Relaxed structures from a DFT study of the reaction N-H* + N-SiHCl2* → (N)2SiHCl* + HCl (later ligand exchange; following N-H* + SiHCl3 → N-SiHCl2* + HCl; the grafted Si is bonded to one NH of the surface) on β-Si3N4(0001) with 6.0 NH2 and 6.0 NH per nm²

They can include metastable forms and reference structures, such as a clean host or a free molecule. Learned potentials proposed many of the starting structures, and made any amorphous part.

A slab (ClH44N69Si46), relaxed in r2SCAN+rVV10 with the first 60 atoms held:
160
Lattice="13.1581 0 0 -6.5791 11.3953 0 0 0 25" pbc="T T F"
H 10.907 0.976 6
H 6.859 1.361 6
H 1.971 1.461 6
H 4.328 4.775 6
H 0.28 5.159 6
H 8.55 5.26 6
H -2.251 8.573 6
H 6.859 8.958 6
H 1.971 9.058 6
H 4.546 1.866 6.36
H -0.657 2.727 6.36
H 9.268 3.005 6.359
H -2.033 5.664 6.36
H 5.922 6.525 6.36
H 2.69 6.803 6.359
H 4.546 9.463 6.36
H -0.657 10.323 6.36
H -3.89 10.602 6.359
N 8.772 0 7.197
Si 10.487 0.212 7.197
Si 7.731 1.378 7.197
Si 1.52 2.207 7.197
N -0.203 2.392 7.197
N 4.609 2.426 7.197
N 8.752 2.779 7.197
N 2.193 3.798 7.197
Si 3.908 4.011 7.197
Si 1.152 5.177 7.197
Si 8.099 6.006 7.197
N -1.97 6.225 7.197
N 6.376 6.19 7.197
N 2.173 6.577 7.197
N -4.386 7.597 7.197
Si -2.672 7.809 7.197
Si 7.731 8.975 7.197
Si 1.52 9.804 7.197
N -0.203 9.989 7.197
N 4.609 10.023 7.197
N -4.406 10.375 7.197
N 4.386 0 8.649
N 10.985 1.02 8.649
N 1.97 1.372 8.649
N 6.782 1.406 8.649
Si 5.059 1.591 8.649
Si -1.152 2.42 8.649
Si 9.251 3.586 8.649
N -2.193 3.798 8.649
N 4.406 4.818 8.649
N 0.203 5.205 8.649
N 8.549 5.171 8.649
Si -1.52 5.39 8.649
Si 5.427 6.218 8.649
Si 2.672 7.384 8.649
N 4.386 7.597 8.649
N -2.173 8.617 8.649
N 1.97 8.969 8.649
N 6.782 9.003 8.649
Si 5.059 9.188 8.649
Si -1.152 10.017 8.649
Si -3.908 11.183 8.649
N 8.777 0.003 10.113
Si 10.498 0.194 10.099
Si 7.743 1.391 10.096
Si 1.51 2.207 10.101
N -0.214 2.391 10.091
N 4.618 2.412 10.095
N 8.763 2.792 10.094
N 2.196 3.797 10.129
Si 3.917 3.997 10.103
Si 1.16 5.182 10.098
Si 8.086 6.011 10.101
N -1.967 6.21 10.095
N 6.359 6.197 10.097
N 2.182 6.583 10.087
N 8.766 7.605 10.137
Si -2.667 7.799 10.104
Si 7.728 8.995 10.113
Si 1.508 9.811 10.086
N -0.216 9.99 10.094
N 4.617 10 10.123
N -4.396 10.389 10.095
N 6.801 1.419 11.546
N 0.214 5.205 11.548
Si 2.656 7.396 11.544
N 1.96 8.976 11.521
Si -3.889 11.202 11.547
N 11.019 0.981 11.553
N 1.968 1.375 11.551
Si 5.086 1.585 11.553
Si -1.153 2.404 11.554
Si 9.245 3.603 11.556
N 10.966 3.789 11.646
N 4.416 4.799 11.557
N 8.533 5.177 11.552
Si -1.504 5.377 11.552
Si 5.415 6.206 11.559
N -2.156 8.593 11.559
N 6.79 9.041 11.588
Si 5.065 9.189 11.611
Si -1.146 9.994 11.565
N -2.171 11.389 11.649
N 4.38 7.596 11.663
N -0.141 2.419 12.929
N 4.581 2.449 12.936
N 8.741 2.743 12.94
N -2.004 6.242 12.938
N 6.43 6.223 12.935
N 2.169 6.504 12.917
N -4.37 10.33 12.927
Si 10.483 0.242 13.019
Si 7.727 1.371 13.008
Si 1.552 2.2 13.018
Si 3.906 4.016 13.02
Si 1.143 5.144 13.011
Si 8.125 6.006 13.018
Si -2.665 7.815 13.023
Si 7.768 8.971 13.026
Si 1.56 9.818 12.983
N -0.138 9.977 12.958
N 8.784 0.015 13.107
N 4.518 9.998 13.07
N 2.202 3.79 13.179
N -4.371 7.59 13.166
H 4.185 1.817 13.63
H 9.501 2.684 13.619
H -0.478 3.099 13.611
H -2.415 5.61 13.624
H 2.919 6.457 13.604
H -3.619 10.296 13.615
H -0.467 10.665 13.636
H 6.054 6.838 13.651
N 2.225 9.015 14.35
N 6.747 1.249 14.421
N 10.896 1.207 14.385
N 2.111 1.373 14.427
N 4.345 4.904 14.433
N 0.15 5.071 14.422
N 8.679 5.184 14.429
N -2.242 8.713 14.434
Si 3.94 9.047 14.412
H 11.879 1.412 14.504
H 4.446 7.679 14.537
N 6.858 8.979 14.486
H 1.811 0.42 14.572
H 6.098 1.993 14.626
H 8.378 4.233 14.581
H 5.326 5.074 14.601
H -0.512 5.819 14.571
H 1.816 8.114 14.566
H -1.269 8.916 14.605
H 6.46 9.851 14.799
H 7.234 0.934 15.249
H 10.508 0.856 15.25
H 2.054 1.911 15.28
H 3.873 4.615 15.278
H 0.642 4.839 15.272
H 8.664 5.725 15.282
H -2.717 8.43 15.279
H 7.291 8.508 15.267
Cl 4.42 9.915 16.272

A slab (ClH44N69Si46), relaxed in r2SCAN+rVV10 with the first 60 atoms held:
160
Lattice="13.1581 0 0 -6.5791 11.3953 0 0 0 25" pbc="T T F"
H 10.907 0.976 6
H 6.859 1.361 6
H 1.971 1.461 6
H 4.328 4.775 6
H 0.28 5.159 6
H 8.55 5.26 6
H -2.251 8.573 6
H 6.859 8.958 6
H 1.971 9.058 6
H 4.546 1.866 6.36
H -0.657 2.727 6.36
H 9.268 3.005 6.359
H -2.033 5.664 6.36
H 5.922 6.525 6.36
H 2.69 6.803 6.359
H 4.546 9.463 6.36
H -0.657 10.323 6.36
H -3.89 10.602 6.359
N 8.772 0 7.197
Si 10.487 0.212 7.197
Si 7.731 1.378 7.197
Si 1.52 2.207 7.197
N -0.203 2.392 7.197
N 4.609 2.426 7.197
N 8.752 2.779 7.197
N 2.193 3.798 7.197
Si 3.908 4.011 7.197
Si 1.152 5.177 7.197
Si 8.099 6.006 7.197
N -1.97 6.225 7.197
N 6.376 6.19 7.197
N 2.173 6.577 7.197
N -4.386 7.597 7.197
Si -2.672 7.809 7.197
Si 7.731 8.975 7.197
Si 1.52 9.804 7.197
N -0.203 9.989 7.197
N 4.609 10.023 7.197
N -4.406 10.375 7.197
N 4.386 0 8.649
N 10.985 1.02 8.649
N 1.97 1.372 8.649
N 6.782 1.406 8.649
Si 5.059 1.591 8.649
Si -1.152 2.42 8.649
Si 9.251 3.586 8.649
N -2.193 3.798 8.649
N 4.406 4.818 8.649
N 0.203 5.205 8.649
N 8.549 5.171 8.649
Si -1.52 5.39 8.649
Si 5.427 6.218 8.649
Si 2.672 7.384 8.649
N 4.386 7.597 8.649
N -2.173 8.617 8.649
N 1.97 8.969 8.649
N 6.782 9.003 8.649
Si 5.059 9.188 8.649
Si -1.152 10.017 8.649
Si -3.908 11.183 8.649
N 8.775 0.001 10.108
Si 10.492 0.201 10.1
Si 7.738 1.386 10.105
Si 1.504 2.208 10.104
N -0.222 2.39 10.101
N 4.617 2.417 10.094
N 8.758 2.795 10.095
N 2.192 3.796 10.122
Si 3.911 3.999 10.1
Si 1.16 5.186 10.102
Si 8.081 6.003 10.101
N -1.958 6.217 10.101
N 6.358 6.184 10.097
N 2.181 6.588 10.094
N 8.767 7.593 10.121
Si -2.675 7.797 10.082
Si 7.731 8.981 10.1
Si 1.511 9.807 10.098
N -0.219 9.989 10.111
N 4.621 10.01 10.098
N -4.406 10.384 10.098
Si 5.081 1.585 11.548
N -2.213 8.629 11.525
N 1.983 8.981 11.544
Si -3.914 11.203 11.549
N 4.375 0.012 11.615
N 10.985 0.999 11.557
N 1.95 1.383 11.565
N 6.794 1.394 11.556
Si -1.168 2.402 11.565
Si 9.247 3.604 11.555
N 4.404 4.799 11.554
N 0.221 5.21 11.556
N 8.541 5.184 11.556
Si -1.492 5.389 11.562
Si 5.412 6.198 11.558
Si 2.662 7.396 11.557
N 6.787 8.978 11.552
Si 5.068 9.172 11.553
Si -1.169 10.024 11.58
N -2.189 3.806 11.661
N 4.384 7.588 11.657
N 4.567 2.462 12.924
N 8.734 2.737 12.924
N 6.418 6.193 12.943
N 2.163 6.526 12.93
Si -2.719 7.809 12.929
N 4.564 10.053 12.936
N -4.418 10.333 12.941
Si 10.442 0.223 13.015
Si 7.72 1.366 13.039
Si 1.527 2.226 13.018
N -0.171 2.397 12.96
Si 3.894 4.03 13.021
Si 1.142 5.168 13.029
Si 8.111 5.992 13.026
N -1.979 6.289 12.95
Si 7.711 8.971 13.017
Si 1.477 9.806 12.983
N -0.236 9.966 12.993
N 2.168 11.376 13.1
N 2.195 3.801 13.156
N 8.759 7.6 13.175
H 9.458 2.724 13.639
H -0.5 3.103 13.623
H 4.503 1.863 13.736
H -2.331 5.662 13.672
H 2.831 6.591 13.691
H 6.051 6.824 13.651
H 4.343 9.432 13.706
H -4.424 10.975 13.739
H -2.683 9.697 14.174
N -2.179 8.815 14.333
N 10.832 1.099 14.437
N 4.337 4.887 14.45
N 0.155 5.036 14.436
N 8.691 5.194 14.435
N 6.746 8.94 14.449
N 1.945 1.341 14.47
N 6.924 1.5 14.545
N 1.342 8.996 14.484
H 11.766 1.411 14.637
H 8.398 4.246 14.621
H 5.311 5.056 14.648
H 6.152 9.734 14.638
H 6.339 2.306 14.706
H -0.351 5.857 14.746
Si -0.362 9.305 14.666
H 6.554 0.678 14.999
H 1.145 1.011 14.995
H 2.569 1.814 15.108
H 0.672 4.674 15.227
H -2.542 8.412 15.195
H 1.948 8.557 15.152
H 10.263 0.944 15.255
H 3.808 4.679 15.284
H 8.727 5.745 15.28
H 7.235 8.646 15.283
H -0.677 10.442 15.57
Cl -0.519 7.756 16.349
